Relaxed crystal structures

As3Se4 (C2/m), relaxed in r2SCAN+rVV10:
{"group": "C2/m", "cell": {"a": 6.785, "b": 3.861, "c": 12.479, "beta": 97.83}, "sites": [["As", "2a", 0, 0, 0], ["As", "4i", 0.3841, 0, 0.2725], ["Se", "4i", 0.1199, 0, 0.3816], ["Se", "4i", 0.2927, 0, 0.8741]]}

Ti4As3 (I-43d), relaxed in r2SCAN+rVV10:
{"group": "I-43d", "cell": {"a": 7.641}, "sites": [["Ti", "16c", 0.0749, 0.0749, 0.0749], ["As", "12a", 0.375, 0, 0.25]]}

Ti4As3 (I-43d), relaxed in optB86b-vdW:
{"group": "I-43d", "cell": {"a": 7.636}, "sites": [["Ti", "16c", 0.075, 0.075, 0.075], ["As", "12a", 0.375, 0, 0.25]]}

Sn4As3 (R-3m), relaxed in r2SCAN+rVV10:
{"group": "R-3m", "cell": {"a": 4.092, "c": 36.103}, "sites": [["Sn", "6c", 0, 0, 0.1357], ["Sn", "6c", 0, 0, 0.289], ["As", "3a", 0, 0, 0], ["As", "6c", 0, 0, 0.4297]]}

Na4As3 (Cmcm), relaxed in r2SCAN+rVV10:
{"group": "Cmcm", "cell": {"a": 4.512, "b": 10.275, "c": 14.315}, "sites": [["Na", "4a", 0, 0, 0], ["Na", "4c", 0, 0.0216, 0.25], ["Na", "8f", 0, 0.3003, 0.1043], ["As", "4c", 0, 0.7291, 0.25], ["As", "8f", 0, 0.3992, 0.6095]]}

Rb4As3 (Cmcm), relaxed in r2SCAN+rVV10:
{"group": "Cmcm", "cell": {"a": 5.354, "b": 11.934, "c": 15.765}, "sites": [["Rb", "4a", 0, 0, 0], ["Rb", "4c", 0, 0.0241, 0.25], ["Rb", "8f", 0, 0.3096, 0.1096], ["As", "4c", 0, 0.7226, 0.25], ["As", "8f", 0, 0.3835, 0.6196]]}

Y4As3 (R-3m), relaxed in r2SCAN+rVV10:
{"group": "R-3m", "cell": {"a": 4.079, "c": 38.669}, "sites": [["Y", "6c", 0, 0, 0.1267], ["Y", "6c", 0, 0, 0.3754], ["As", "3a", 0, 0, 0], ["As", "6c", 0, 0, 0.2464]]}

Cs4As3 (Cmcm), relaxed in r2SCAN+rVV10:
{"group": "Cmcm", "cell": {"a": 5.648, "b": 12.379, "c": 15.997}, "sites": [["Cs", "4a", 0, 0, 0], ["Cs", "4c", 0, 0.0249, 0.25], ["Cs", "8f", 0, 0.3136, 0.1122], ["As", "4c", 0, 0.723, 0.25], ["As", "8f", 0, 0.377, 0.6207]]}

Nb4As3 (Cmcm), relaxed in r2SCAN+rVV10:
{"group": "Cmcm", "cell": {"a": 3.53, "b": 14.715, "c": 18.722}, "sites": [["Nb", "4a", 0, 0, 0], ["Nb", "4c", 0, 0.0563, 0.25], ["Nb", "8f", 0, 0.2635, 0.1596], ["Nb", "8f", 0, 0.3283, 0.5264], ["Nb", "8f", 0, 0.4686, 0.1192], ["As", "4c", 0, 0.4157, 0.25], ["As", "4c", 0, 0.6952, 0.25], ["As", "8f", 0, 0.1001, 0.1169], ["As", "8f", 0, 0.1553, 0.5786]]}

Sn4As3 (I-43d), relaxed in r2SCAN+rVV10:
{"group": "I-43d", "cell": {"a": 8.796}, "sites": [["Sn", "16c", 0.0629, 0.0629, 0.0629], ["As", "12a", 0.375, 0, 0.25]]}

Sn4As3 (R3m), relaxed in r2SCAN+rVV10:
{"group": "R3m", "cell": {"a": 3.976, "c": 39.174}, "sites": [["Sn", "3a", 0, 0, 0.0452], ["Sn", "3a", 0, 0, 0.9563], ["Sn", "3a", 0, 0, 0.1357], ["Sn", "3a", 0, 0, 0.8637], ["As", "3a", 0, 0, 0.6661], ["As", "3a", 0, 0, 0.4298], ["As", "3a", 0, 0, 0.2358]]}
